Relaxed structures: Cmcm DyCl3(021) on F-43m CdTe(110)

4 cells of DyCl3(021) on 5 of CdTe(110), with [31-2] along [1-11]; the film is strained by +1.4% and −4.7% in the plane and +2.9% along its normal. The learned potential PET-MAD placed the film on the substrate, for up to three pairs of terminations. DFT then relaxed up to 6 Å on each side of the interface, with the rest of the substrate held and the rest of the film rigid, and the same atoms of each slab alone.

The interface (50 Cd, 96 Cl, 32 Dy and 50 Te atoms), relaxed in r2SCAN+rVV10:
228
Lattice="-9.2304 6.5269 0 -4.6152 -13.0538 0 0 0 57.6" pbc="T T F"
Te -9.233 -8.013 6.904
Te -4.618 -8.013 6.904
Te -9.233 -1.486 6.904
Te -4.618 -1.486 6.904
Te -9.233 5.041 6.904
Cd -6.927 -9.321 7.711
Cd -11.542 -2.794 7.711
Cd -6.927 -2.794 7.711
Cd -2.311 -2.794 7.711
Cd -6.927 3.733 7.711
Cd -9.232 -6.595 9.325
Cd -4.616 -6.595 9.325
Cd -9.232 -0.068 9.325
Cd -4.616 -0.068 9.325
Cd -9.232 6.459 9.325
Te -11.541 -4.948 9.453
Te -6.926 -4.948 9.453
Te -2.31 -4.948 9.453
Te -6.926 1.578 9.453
Te -2.31 1.578 9.453
Cd -6.923 -9.79 11.715
Te -9.23 -8.159 11.715
Te -4.615 -8.159 11.715
Cd -11.538 -3.264 11.715
Cd -6.923 -3.264 11.715
Cd -2.308 -3.264 11.715
Te -9.23 -1.632 11.715
Te -4.615 -1.632 11.715
Cd -6.923 3.263 11.715
Te -9.23 4.895 11.715
Cd -9.23 -6.527 14.023
Cd -4.615 -6.527 14.023
Te -11.538 -4.895 14.023
Te -6.923 -4.895 14.023
Te -2.308 -4.895 14.023
Cd -9.23 0 14.023
Cd -4.615 0 14.023
Cd 0 0 14.023
Te -6.923 1.632 14.023
Te -2.308 1.632 14.023
Cd -6.923 -9.79 16.33
Te -9.23 -8.159 16.33
Te -4.615 -8.159 16.33
Cd -11.538 -3.264 16.33
Cd -6.923 -3.264 16.33
Cd -2.308 -3.264 16.33
Te -9.23 -1.632 16.33
Te -4.615 -1.632 16.33
Cd -6.923 3.263 16.33
Te -9.23 4.895 16.33
Cd -9.23 -6.527 18.638
Cd -4.615 -6.527 18.638
Te -11.538 -4.895 18.638
Te -6.923 -4.895 18.638
Te -2.308 -4.895 18.638
Cd -9.23 0 18.638
Cd -4.615 0 18.638
Cd 0 0 18.638
Te -6.923 1.632 18.638
Te -2.308 1.632 18.638
Cd -6.923 -9.79 20.946
Te -9.23 -8.159 20.946
Te -4.615 -8.159 20.946
Cd -11.538 -3.264 20.946
Cd -6.923 -3.264 20.946
Cd -2.308 -3.264 20.946
Te -9.23 -1.632 20.946
Te -4.615 -1.632 20.946
Cd -6.923 3.263 20.946
Te -9.23 4.895 20.946
Cd -9.23 -6.527 23.253
Cd -4.615 -6.527 23.253
Te -11.538 -4.895 23.253
Te -6.923 -4.895 23.253
Te -2.308 -4.895 23.253
Cd -9.23 0 23.253
Cd -4.615 0 23.253
Cd 0 0 23.253
Te -6.923 1.632 23.253
Te -2.308 1.632 23.253
Cd -6.875 3.365 25.439
Te -9.298 4.765 25.403
Te -9.133 -8.159 25.547
Te -4.68 -1.733 25.485
Te -4.597 -8.169 25.575
Te -9.235 -1.663 25.553
Cd -6.848 -9.87 25.663
Cd -6.969 -3.391 25.682
Cd -2.393 -3.405 25.703
Cd -11.529 -3.311 25.651
Cd -13.687 -6.264 27.223
Cd -4.853 0.442 27.195
Cd -9.302 0.494 27.312
Cd -9.164 -6.066 27.366
Cd -4.627 -6.093 27.429
Te -2.287 1.385 27.842
Te -7.033 1.993 27.801
Te -11.535 -4.803 28.053
Te -6.917 -4.71 28.169
Te -2.349 -4.713 28.167
Cl -5.215 -9.422 29.903
Cl -10.83 -1.682 30.054
Cl -7.575 -0.372 30.2
Cl -4.616 1.664 30.245
Cl -13.474 -5.899 31.061
Dy -6.726 -11.365 31.177
Cl -2.939 -0.947 31.21
Dy -12.351 -3.426 31.402
Cl -9.812 -4.466 31.504
Cl -6.275 -2.838 31.751
Dy -8.853 -1.984 31.859
Dy -5.452 -0.253 31.864
Cl -7.871 -8.952 32.097
Cl -4.272 -7.332 32.183
Cl -10.055 0.652 32.313
Cl -6.77 2.28 32.34
Cl -5.138 -10.306 33.279
Cl -10.961 -2.255 33.547
Cl -3.845 1.178 33.499
Cl -7.422 -0.579 33.74
Dy -6.249 -7.819 34.118
Cl -8.832 -6.82 34.063
Cl -5.37 -5.194 34.084
Cl -1.917 -3.567 34.053
Cl -7.684 4.614 34.07
Dy -2.802 -6.211 34.213
Dy -5.117 3.595 34.196
Dy -8.594 1.948 34.296
Cl -11.624 -5.316 35.034
Cl -8.161 -3.683 35.008
Cl -4.684 -2.044 35.015
Cl -1.233 -0.43 35.041
Cl -7.505 -9.588 35.63
Cl -4.12 -8.015 35.66
Cl -6.356 1.836 35.744
Cl -9.897 0.151 35.769
Dy -12.898 -7.104 36.523
Dy -9.436 -5.473 36.523
Dy -5.975 -3.841 36.523
Dy -2.513 -2.209 36.523
Cl -10.342 -8.102 36.665
Cl -6.881 -6.47 36.665
Cl -3.42 -4.839 36.665
Cl -9.189 3.32 36.665
Cl -4.8 -11.146 37.196
Cl -10.569 -2.988 37.196
Cl -7.108 -1.356 37.196
Cl -3.646 0.276 37.196
Cl -11.338 -5.868 38.499
Cl -7.876 -4.236 38.499
Cl -4.415 -2.605 38.499
Cl -0.953 -0.973 38.499
Cl -5.796 -8.911 39.028
Cl -11.565 -0.752 39.028
Cl -8.104 0.879 39.028
Cl -4.642 2.511 39.028
Dy -6.702 -11.541 39.173
Dy -12.471 -3.383 39.173
Dy -9.009 -1.751 39.173
Dy -5.548 -0.119 39.173
Cl -8.566 -7.439 40.004
Cl -5.104 -5.807 40.004
Cl -1.643 -4.175 40.004
Cl -7.412 3.983 40.004
Cl -4.521 -11.694 40.67
Cl -10.29 -3.535 40.67
Cl -6.829 -1.903 40.67
Cl -3.367 -0.272 40.67
Dy -9.847 -9.223 41.502
Dy -6.385 -7.591 41.502
Dy -2.924 -5.96 41.502
Dy -8.693 2.199 41.502
Cl -7.291 -10.221 41.643
Cl -3.83 -8.589 41.643
Cl -9.599 -0.431 41.643
Cl -6.137 1.201 41.643
Cl -10.979 -6.738 42.174
Cl -7.518 -5.106 42.174
Cl -4.056 -3.475 42.174
Cl -9.825 4.684 42.174
Cl -8.287 -7.987 43.477
Cl -4.825 -6.355 43.477
Cl -10.594 1.804 43.477
Cl -7.133 3.435 43.477
Cl -11.975 -4.503 44.006
Cl -8.514 -2.871 44.006
Cl -5.052 -1.239 44.006
Cl -1.591 0.392 44.006
Dy -12.881 -7.133 44.151
Dy -9.42 -5.501 44.151
Dy -5.958 -3.87 44.151
Dy -2.497 -2.238 44.151
Cl -5.539 -9.515 44.976
Cl -11.308 -1.357 44.976
Cl -7.847 0.275 44.976
Cl -4.385 1.907 44.976
Cl -10.708 -7.275 45.646
Cl -7.246 -5.643 45.646
Cl -3.785 -4.011 45.646
Cl -9.554 4.147 45.646
Dy -6.827 -11.284 46.477
Dy -12.596 -3.126 46.477
Dy -9.134 -1.494 46.477
Dy -5.673 0.138 46.477
Cl -13.493 -5.764 46.628
Cl -10.031 -4.132 46.628
Cl -6.57 -2.501 46.628
Cl -3.109 -0.869 46.628
Cl -7.984 -8.778 47.127
Cl -4.522 -7.146 47.127
Cl -10.291 1.012 47.127
Cl -6.83 2.644 47.127
Cl -5.281 -10.037 48.468
Cl -11.05 -1.878 48.468
Cl -7.588 -0.247 48.468
Cl -4.127 1.385 48.468
Dy -9.939 -9.11 49.057
Dy -6.478 -7.478 49.057
Dy -3.016 -5.847 49.057
Dy -8.785 2.312 49.057
Cl -9.019 -6.55 49.194
Cl -5.557 -4.919 49.194
Cl -2.096 -3.287 49.194
Cl -7.865 4.872 49.194
Cl -7.798 -9.172 50.671
Cl -4.337 -7.541 50.671
Cl -10.106 0.618 50.671
Cl -6.645 2.25 50.671

The strained slab of Cmcm DyCl3(021) alone (96 Cl and 32 Dy atoms), relaxed in r2SCAN+rVV10:
128
Lattice="-9.2304 6.5269 0 -4.6152 -13.0538 0 0 0 34.56" pbc="T T F"
Cl -5.301 -9.934 6.948
Cl -11.069 -1.778 6.947
Cl -7.608 -0.145 6.947
Cl -4.147 1.487 6.946
Cl -13.303 -6.029 8.419
Cl -9.842 -4.397 8.42
Cl -6.382 -2.764 8.421
Cl -2.919 -1.134 8.417
Dy -6.621 -11.63 8.556
Dy -12.39 -3.471 8.558
Dy -8.928 -1.84 8.556
Dy -5.466 -0.207 8.556
Cl -7.818 -9.071 9.149
Cl -4.355 -7.442 9.148
Cl -10.125 0.718 9.148
Cl -6.664 2.349 9.149
Cl -5.113 -10.336 10.489
Cl -10.879 -2.177 10.488
Cl -7.42 -0.544 10.488
Cl -3.959 1.087 10.489
Cl -8.833 -6.82 10.989
Cl -5.372 -5.191 10.988
Cl -1.912 -3.558 10.988
Cl -7.68 4.602 10.989
Dy -6.269 -7.826 11.138
Dy -2.807 -6.196 11.138
Dy -8.577 1.964 11.137
Dy -5.115 3.596 11.137
Cl -11.621 -5.31 11.973
Cl -8.16 -3.678 11.974
Cl -4.699 -2.047 11.973
Cl -1.237 -0.415 11.973
Cl -7.555 -9.597 12.639
Cl -4.094 -7.964 12.642
Cl -9.861 0.193 12.639
Cl -6.401 1.826 12.639
Dy -12.908 -7.085 13.467
Dy -9.446 -5.453 13.467
Dy -5.985 -3.821 13.467
Dy -2.524 -2.19 13.467
Cl -10.353 -8.082 13.609
Cl -6.891 -6.451 13.609
Cl -3.43 -4.819 13.609
Cl -9.199 3.34 13.609
Cl -4.81 -11.127 14.139
Cl -10.579 -2.968 14.139
Cl -7.118 -1.336 14.139
Cl -3.656 0.296 14.139
Cl -11.348 -5.848 15.443
Cl -7.887 -4.216 15.443
Cl -4.425 -2.585 15.443
Cl -0.964 -0.953 15.443
Cl -5.806 -8.891 15.971
Cl -11.575 -0.733 15.971
Cl -8.114 0.899 15.971
Cl -4.652 2.531 15.971
Dy -6.712 -11.521 16.117
Dy -12.481 -3.363 16.117
Dy -9.02 -1.731 16.117
Dy -5.558 -0.099 16.117
Cl -8.576 -7.419 16.948
Cl -5.114 -5.787 16.948
Cl -1.653 -4.156 16.948
Cl -7.422 4.003 16.948
Cl -4.531 -11.674 17.613
Cl -10.301 -3.515 17.613
Cl -6.839 -1.884 17.613
Cl -3.378 -0.252 17.613
Dy -9.857 -9.204 18.445
Dy -6.395 -7.572 18.445
Dy -2.934 -5.94 18.445
Dy -8.703 2.219 18.445
Cl -7.301 -10.201 18.587
Cl -3.84 -8.569 18.587
Cl -9.609 -0.411 18.587
Cl -6.148 1.221 18.587
Cl -10.99 -6.718 19.118
Cl -7.528 -5.087 19.118
Cl -4.067 -3.455 19.118
Cl -9.836 4.704 19.118
Cl -8.297 -7.967 20.421
Cl -4.835 -6.335 20.421
Cl -10.604 1.823 20.421
Cl -7.143 3.455 20.421
Cl -11.985 -4.483 20.949
Cl -8.524 -2.851 20.949
Cl -5.062 -1.22 20.949
Cl -1.601 0.412 20.949
Dy -12.891 -7.113 21.095
Dy -9.43 -5.482 21.095
Dy -5.968 -3.85 21.095
Dy -2.507 -2.218 21.095
Cl -5.549 -9.495 21.92
Cl -11.318 -1.337 21.92
Cl -7.857 0.295 21.92
Cl -4.396 1.927 21.92
Cl -10.718 -7.255 22.59
Cl -7.256 -5.623 22.59
Cl -3.795 -3.992 22.59
Cl -9.564 4.167 22.59
Dy -6.837 -11.264 23.42
Dy -12.606 -3.106 23.42
Dy -9.145 -1.474 23.42
Dy -5.683 0.158 23.42
Cl -13.503 -5.744 23.572
Cl -10.042 -4.113 23.572
Cl -6.58 -2.481 23.572
Cl -3.119 -0.849 23.572
Cl -7.994 -8.758 24.07
Cl -4.532 -7.127 24.07
Cl -10.301 1.032 24.07
Cl -6.84 2.664 24.07
Cl -5.291 -10.017 25.411
Cl -11.06 -1.859 25.411
Cl -7.599 -0.227 25.411
Cl -4.137 1.405 25.411
Dy -9.949 -9.09 26
Dy -6.488 -7.459 26
Dy -3.026 -5.827 26
Dy -8.795 2.332 26
Cl -9.029 -6.531 26.137
Cl -5.567 -4.899 26.137
Cl -2.106 -3.267 26.137
Cl -7.875 4.891 26.137
Cl -7.809 -9.153 27.614
Cl -4.347 -7.521 27.614
Cl -10.116 0.638 27.614
Cl -6.655 2.269 27.614

The interface (50 Cd, 96 Cl, 32 Dy and 50 Te atoms), relaxed in r2SCAN+rVV10:
228
Lattice="-9.2304 6.5269 0 -4.6152 -13.0538 0 0 0 57.6" pbc="T T F"
Te -9.233 -8.013 7.051
Te -4.618 -8.013 7.051
Te -9.233 -1.486 7.051
Te -4.618 -1.486 7.051
Te -9.233 5.041 7.051
Cd -6.927 -9.321 7.857
Cd -11.542 -2.794 7.857
Cd -6.927 -2.794 7.857
Cd -2.311 -2.794 7.857
Cd -6.927 3.733 7.857
Cd -9.232 -6.595 9.471
Cd -4.616 -6.595 9.471
Cd -9.232 -0.068 9.471
Cd -4.616 -0.068 9.471
Cd -9.232 6.459 9.471
Te -11.541 -4.948 9.599
Te -6.926 -4.948 9.599
Te -2.31 -4.948 9.599
Te -6.926 1.578 9.599
Te -2.31 1.578 9.599
Cd -6.923 -9.79 11.861
Te -9.23 -8.159 11.861
Te -4.615 -8.159 11.861
Cd -11.538 -3.264 11.861
Cd -6.923 -3.264 11.861
Cd -2.308 -3.264 11.861
Te -9.23 -1.632 11.861
Te -4.615 -1.632 11.861
Cd -6.923 3.263 11.861
Te -9.23 4.895 11.861
Cd -9.23 -6.527 14.169
Cd -4.615 -6.527 14.169
Te -11.538 -4.895 14.169
Te -6.923 -4.895 14.169
Te -2.308 -4.895 14.169
Cd -9.23 0 14.169
Cd -4.615 0 14.169
Cd 0 0 14.169
Te -6.923 1.632 14.169
Te -2.308 1.632 14.169
Cd -6.923 -9.79 16.477
Te -9.23 -8.159 16.477
Te -4.615 -8.159 16.477
Cd -11.538 -3.264 16.477
Cd -6.923 -3.264 16.477
Cd -2.308 -3.264 16.477
Te -9.23 -1.632 16.477
Te -4.615 -1.632 16.477
Cd -6.923 3.263 16.477
Te -9.23 4.895 16.477
Cd -9.23 -6.527 18.784
Cd -4.615 -6.527 18.784
Te -11.538 -4.895 18.784
Te -6.923 -4.895 18.784
Te -2.308 -4.895 18.784
Cd -9.23 0 18.784
Cd -4.615 0 18.784
Cd 0 0 18.784
Te -6.923 1.632 18.784
Te -2.308 1.632 18.784
Cd -6.923 -9.79 21.092
Te -9.23 -8.159 21.092
Te -4.615 -8.159 21.092
Cd -11.538 -3.264 21.092
Cd -6.923 -3.264 21.092
Cd -2.308 -3.264 21.092
Te -9.23 -1.632 21.092
Te -4.615 -1.632 21.092
Cd -6.923 3.263 21.092
Te -9.23 4.895 21.092
Cd -9.23 -6.527 23.399
Cd -4.615 -6.527 23.399
Te -11.538 -4.895 23.399
Te -6.923 -4.895 23.399
Te -2.308 -4.895 23.399
Cd -9.23 0 23.399
Cd -4.615 0 23.399
Cd 0 0 23.399
Te -6.923 1.632 23.399
Te -2.308 1.632 23.399
Te -9.345 -8.288 25.546
Cd -6.93 -9.702 25.6
Te -4.543 -8.203 25.657
Te -9.214 -1.657 25.711
Te -4.611 -1.636 25.714
Te -9.307 4.848 25.677
Cd -2.347 -3.368 25.812
Cd -11.47 -3.346 25.805
Cd -6.896 -3.29 25.786
Cd -7.051 3.117 25.852
Cd -4.91 -12.563 27.413
Cd -9.166 -6.284 27.393
Cd -4.544 -6.125 27.474
Cd -4.681 0.504 27.503
Cd -9.234 0.403 27.577
Te -7.069 -10.981 28.015
Te -11.564 -5.078 28.047
Te -6.934 -4.877 28.127
Te -2.316 -4.748 28.261
Te -6.984 1.816 28.32
Cl -5.916 -1.89 29.908
Cl -9.615 -2.889 30.009
Cl -2.588 -0.662 30.043
Cl -4.616 -11.205 30.561
Cl -12.035 -7.575 31.022
Cl -8.755 -6.127 30.986
Dy -11.183 -4.961 31.342
Cl -4.896 -4.738 31.32
Dy -7.515 -3.704 31.374
Cl -1.393 -3.08 31.582
Dy -3.997 -2.199 31.723
Dy -0.597 -0.351 31.913
Cl -9.085 -9.54 32.329
Cl -5.639 -7.929 32.289
Cl -11.328 0.232 32.372
Cl -7.831 1.959 32.399
Cl -9.687 -3.599 33.073
Cl -6.288 -2.013 33.094
Cl -2.851 -0.328 33.3
Cl -12.931 -5.243 33.432
Dy -4.317 -6.178 33.821
Cl -6.936 -5.226 33.826
Dy -7.761 -7.834 33.882
Cl -10.252 -6.862 33.942
Dy -10.044 2.001 33.901
Dy -6.548 3.637 33.98
Cl -3.449 -3.562 34.083
Cl -9.07 4.68 34.113
Cl -6.608 -10.285 34.551
Cl -3.167 -8.634 34.559
Cl -8.904 -0.48 34.561
Cl -5.466 1.154 34.584
Cl -5.845 -7.383 35.815
Cl -2.376 -5.796 35.834
Cl -9.256 -9.05 35.899
Cl -8.143 2.374 35.888
Cl -11.347 -4.397 36.374
Cl -7.886 -2.766 36.374
Cl -4.424 -1.134 36.374
Cl -0.963 0.498 36.374
Dy -4.672 -9.926 36.519
Dy -10.441 -1.767 36.519
Dy -6.979 -0.135 36.519
Dy -3.518 1.497 36.519
Cl -12.039 -7.501 37.35
Cl -8.577 -5.869 37.35
Cl -5.116 -4.238 37.35
Cl -1.654 -2.606 37.35
Cl -6.853 -9.773 38.016
Cl -3.391 -8.142 38.016
Cl -9.16 0.017 38.016
Cl -5.699 1.649 38.016
Dy -10.758 -5.717 38.847
Dy -7.296 -4.085 38.847
Dy -3.835 -2.453 38.847
Dy -0.373 -0.822 38.847
Cl -4.083 -11.246 38.989
Cl -9.852 -3.087 38.989
Cl -6.39 -1.456 38.989
Cl -2.929 0.176 38.989
Cl -9.625 -8.202 39.52
Cl -6.163 -6.57 39.52
Cl -2.702 -4.938 39.52
Cl -8.471 3.22 39.52
Cl -12.318 -6.953 40.823
Cl -8.856 -5.322 40.823
Cl -5.395 -3.69 40.823
Cl -1.933 -2.058 40.823
Cl -5.168 -8.805 41.352
Cl -10.937 -0.647 41.352
Cl -7.475 0.985 41.352
Cl -4.014 2.617 41.352
Dy -7.723 -7.807 41.497
Dy -4.262 -6.175 41.497
Dy -10.031 1.983 41.497
Dy -6.569 3.615 41.497
Cl -5.859 -11.909 42.328
Cl -11.628 -3.751 42.328
Cl -8.167 -2.119 42.328
Cl -4.706 -0.487 42.328
Cl -9.904 -7.655 42.994
Cl -6.442 -6.023 42.994
Cl -2.981 -4.391 42.994
Cl -8.75 3.768 42.994
Dy -4.579 -10.125 43.825
Dy -10.348 -1.966 43.825
Dy -6.886 -0.335 43.825
Dy -3.425 1.297 43.825
Cl -7.134 -9.127 43.967
Cl -3.672 -7.495 43.967
Cl -9.441 0.663 43.967
Cl -5.98 2.295 43.967
Cl -12.676 -6.083 44.498
Cl -9.215 -4.451 44.498
Cl -5.753 -2.82 44.498
Cl -2.292 -1.188 44.498
Cl -6.127 -11.365 45.789
Cl -11.896 -3.207 45.789
Cl -8.435 -1.575 45.789
Cl -4.974 0.057 45.789
Cl -8.185 -6.709 46.346
Cl -4.724 -5.078 46.346
Cl -1.262 -3.446 46.346
Cl -7.031 4.713 46.346
Dy -10.76 -5.693 46.49
Dy -7.299 -4.062 46.49
Dy -3.837 -2.43 46.49
Dy -0.376 -0.798 46.49
Cl -8.815 -9.919 47.295
Cl -5.354 -8.287 47.295
Cl -11.123 -0.129 47.295
Cl -7.662 1.503 47.295
Cl -12.947 -5.538 47.968
Cl -9.485 -3.906 47.968
Cl -6.024 -2.274 47.968
Cl -2.562 -0.643 47.968
Dy -7.565 -8.06 48.78
Dy -4.103 -6.428 48.78
Dy -9.872 1.731 48.78
Dy -6.411 3.362 48.78
Cl -10.132 -7.069 49.002
Cl -6.671 -5.437 49.002
Cl -3.209 -3.806 49.002
Cl -8.978 4.353 49.002
Cl -8.938 -9.643 50.513
Cl -5.476 -8.011 50.513
Cl -11.245 0.147 50.513
Cl -7.784 1.779 50.513

The strained slab of Cmcm DyCl3(021) alone (96 Cl and 32 Dy atoms), relaxed in r2SCAN+rVV10:
128
Lattice="-9.2304 6.5269 0 -4.6152 -13.0538 0 0 0 34.56" pbc="T T F"
Cl -13.011 -5.528 6.945
Cl -9.551 -3.895 6.947
Cl -6.089 -2.263 6.946
Cl -2.628 -0.632 6.946
Cl -8.359 -6.457 8.466
Cl -4.897 -4.825 8.466
Cl -1.436 -3.193 8.465
Cl -7.205 4.965 8.466
Dy -10.927 -5.468 8.675
Dy -7.465 -3.836 8.675
Dy -4.004 -2.204 8.675
Dy -0.542 -0.572 8.675
Cl -9.011 -9.615 9.491
Cl -5.549 -7.985 9.492
Cl -11.318 0.174 9.491
Cl -7.857 1.807 9.491
Cl -13.146 -5.228 10.16
Cl -9.685 -3.596 10.159
Cl -6.223 -1.965 10.159
Cl -2.761 -0.334 10.16
Dy -7.741 -7.819 10.968
Dy -4.28 -6.187 10.968
Dy -10.049 1.972 10.968
Dy -6.588 3.603 10.968
Cl -10.319 -6.798 11.094
Cl -6.857 -5.166 11.093
Cl -3.396 -3.534 11.094
Cl -9.165 4.625 11.093
Cl -6.603 -10.298 11.69
Cl -3.141 -8.666 11.69
Cl -8.911 -0.507 11.69
Cl -5.449 1.124 11.69
Cl -9.297 -9.04 12.943
Cl -5.835 -7.409 12.944
Cl -2.374 -5.777 12.944
Cl -8.143 2.382 12.944
Cl -11.349 -4.402 13.496
Cl -7.888 -2.77 13.496
Cl -4.426 -1.138 13.496
Cl -0.965 0.493 13.496
Dy -4.674 -9.93 13.641
Dy -10.443 -1.772 13.641
Dy -6.982 -0.14 13.641
Dy -3.52 1.492 13.641
Cl -12.041 -7.506 14.473
Cl -8.579 -5.874 14.473
Cl -5.118 -4.242 14.473
Cl -1.657 -2.611 14.473
Cl -6.855 -9.778 15.138
Cl -3.393 -8.146 15.138
Cl -9.162 0.013 15.138
Cl -5.701 1.644 15.138
Dy -10.76 -5.721 15.97
Dy -7.299 -4.09 15.97
Dy -3.837 -2.458 15.97
Dy -0.376 -0.826 15.97
Cl -4.085 -11.251 16.111
Cl -9.854 -3.092 16.111
Cl -6.392 -1.46 16.111
Cl -2.931 0.171 16.111
Cl -9.627 -8.207 16.642
Cl -6.166 -6.575 16.642
Cl -2.704 -4.943 16.642
Cl -8.473 3.216 16.642
Cl -12.32 -6.958 17.945
Cl -8.858 -5.326 17.945
Cl -5.397 -3.694 17.945
Cl -1.936 -2.063 17.945
Cl -5.17 -8.81 18.474
Cl -10.939 -0.651 18.474
Cl -7.478 0.98 18.474
Cl -4.016 2.612 18.474
Dy -7.725 -7.811 18.619
Dy -4.264 -6.18 18.619
Dy -10.033 1.979 18.619
Dy -6.572 3.611 18.619
Cl -5.862 -11.914 19.451
Cl -11.631 -3.755 19.451
Cl -8.169 -2.124 19.451
Cl -4.708 -0.492 19.451
Cl -9.906 -7.659 20.116
Cl -6.444 -6.027 20.116
Cl -2.983 -4.396 20.116
Cl -8.752 3.763 20.116
Dy -4.581 -10.13 20.948
Dy -10.35 -1.971 20.948
Dy -6.888 -0.339 20.948
Dy -3.427 1.293 20.948
Cl -7.136 -9.132 21.09
Cl -3.675 -7.5 21.09
Cl -9.444 0.658 21.09
Cl -5.982 2.29 21.09
Cl -12.678 -6.088 21.62
Cl -9.217 -4.456 21.62
Cl -5.755 -2.824 21.62
Cl -2.294 -1.193 21.62
Cl -6.13 -11.37 22.911
Cl -11.899 -3.211 22.911
Cl -8.437 -1.58 22.911
Cl -4.976 0.052 22.911
Cl -8.187 -6.714 23.468
Cl -4.726 -5.082 23.468
Cl -1.264 -3.45 23.468
Cl -7.034 4.708 23.468
Dy -10.762 -5.698 23.613
Dy -7.301 -4.066 23.613
Dy -3.839 -2.434 23.613
Dy -0.378 -0.803 23.613
Cl -8.818 -9.924 24.417
Cl -5.356 -8.292 24.417
Cl -11.125 -0.134 24.417
Cl -7.664 1.498 24.417
Cl -12.949 -5.542 25.091
Cl -9.487 -3.911 25.091
Cl -6.026 -2.279 25.091
Cl -2.564 -0.647 25.091
Dy -7.567 -8.064 25.903
Dy -4.106 -6.433 25.903
Dy -9.875 1.726 25.903
Dy -6.413 3.358 25.903
Cl -10.134 -7.074 26.124
Cl -6.673 -5.442 26.124
Cl -3.212 -3.81 26.124
Cl -8.981 4.348 26.124
Cl -8.94 -9.648 27.635
Cl -5.478 -8.016 27.635
Cl -11.247 0.143 27.635
Cl -7.786 1.774 27.635
